Relaxed crystal structures

PbIr2Se3 (P21), relaxed in r2SCAN+rVV10:
{"group": "P2_1", "cell": {"a": 6.166, "b": 6.156, "c": 6.177, "beta": 94.32}, "sites": [["Ir", "2a", -0.0147, -0.0189, 0.7527], ["Ir", "2a", 0.5008, 1, 0.2277], ["Pb", "2a", 0.6332, 0.6183, 0.3877], ["Se", "2a", 0.3756, 0.3655, 0.1192], ["Se", "2a", 0.1338, 0.6174, 0.6301], ["Se", "2a", 0.8712, 0.3628, 0.874]]}

PbSc2Se4 (Cmcm), relaxed in r2SCAN+rVV10:
{"group": "Cmcm", "cell": {"a": 3.929, "b": 12.928, "c": 13.474}, "sites": [["Pb", "4c", 0, 0.4015, 0.25], ["Sc", "8f", 0, 0.1375, 0.0638], ["Se", "4c", 0, 0.0649, 0.25], ["Se", "4b", 0, 0.5, 0], ["Se", "8f", 0, 0.2319, 0.6127]]}

PbIr2Se4 (C2/m), relaxed in r2SCAN+rVV10:
{"group": "I2/m", "cell": {"a": 6.521, "b": 3.79, "c": 13.574, "beta": 89.82}, "sites": [["Pb", "2a", 0, 0, 0], ["Ir", "4i", -0.0057, 0, 0.2523], ["Se", "4i", 0.3332, 0, 0.3403], ["Se", "4i", 0.3335, 0, 0.8425]]}

PbMg2Se3 (P-3m1), relaxed in r2SCAN+rVV10:
{"group": "P-3m1", "cell": {"a": 3.997, "c": 10.028}, "sites": [["Pb", "1a", 0, 0, 0], ["Se", "2d", "1/3", "2/3", 0.1972], ["Mg", "2d", "2/3", "1/3", 0.3454], ["Se", "1b", 0, 0, 0.5]]}

Pb2Mg5Se7 (R-3m), relaxed in r2SCAN+rVV10:
{"group": "R-3m", "cell": {"a": 3.975, "c": 69.702}, "sites": [["Mg", "3a", 0, 0, 0], ["Se", "6c", 0, 0, 0.3556], ["Mg", "6c", 0, 0, 0.7112], ["Se", "6c", 0, 0, 0.0659], ["Pb", "6c", 0, 0, 0.4278], ["Se", "6c", 0, 0, 0.7896], ["Mg", "6c", 0, 0, 0.1444], ["Se", "3b", 0, 0, 0.5]]}

Pb2Mg5Se7 (R-3m), relaxed in r2SCAN:
{"group": "R-3m", "cell": {"a": 3.992, "c": 69.95}, "sites": [["Mg", "3a", 0, 0, 0], ["Se", "6c", 0, 0, 0.3556], ["Mg", "6c", 0, 0, 0.7112], ["Se", "6c", 0, 0, 0.0659], ["Pb", "6c", 0, 0, 0.4278], ["Se", "6c", 0, 0, 0.7896], ["Mg", "6c", 0, 0, 0.1444], ["Se", "3b", 0, 0, 0.5]]}

Pb2Mg5Se7 (C2/m), relaxed in r2SCAN+rVV10:
{"group": "C2/m", "cell": {"a": 13.371, "b": 3.989, "c": 12.06, "beta": 95.53}, "sites": [["Mg", "2a", 0, 0, 0], ["Pb", "4i", 0.2889, 0, 0.1465], ["Mg", "4i", 0.5765, 0, 0.2975], ["Mg", "4i", 0.8612, 0, 0.4295], ["Se", "4i", 0.9431, 0, 0.2307], ["Se", "4i", 0.2134, 0, 0.37], ["Se", "4i", 0.6233, 0, 0.0782], ["Se", "2d", 0.5, 0, 0.5]]}
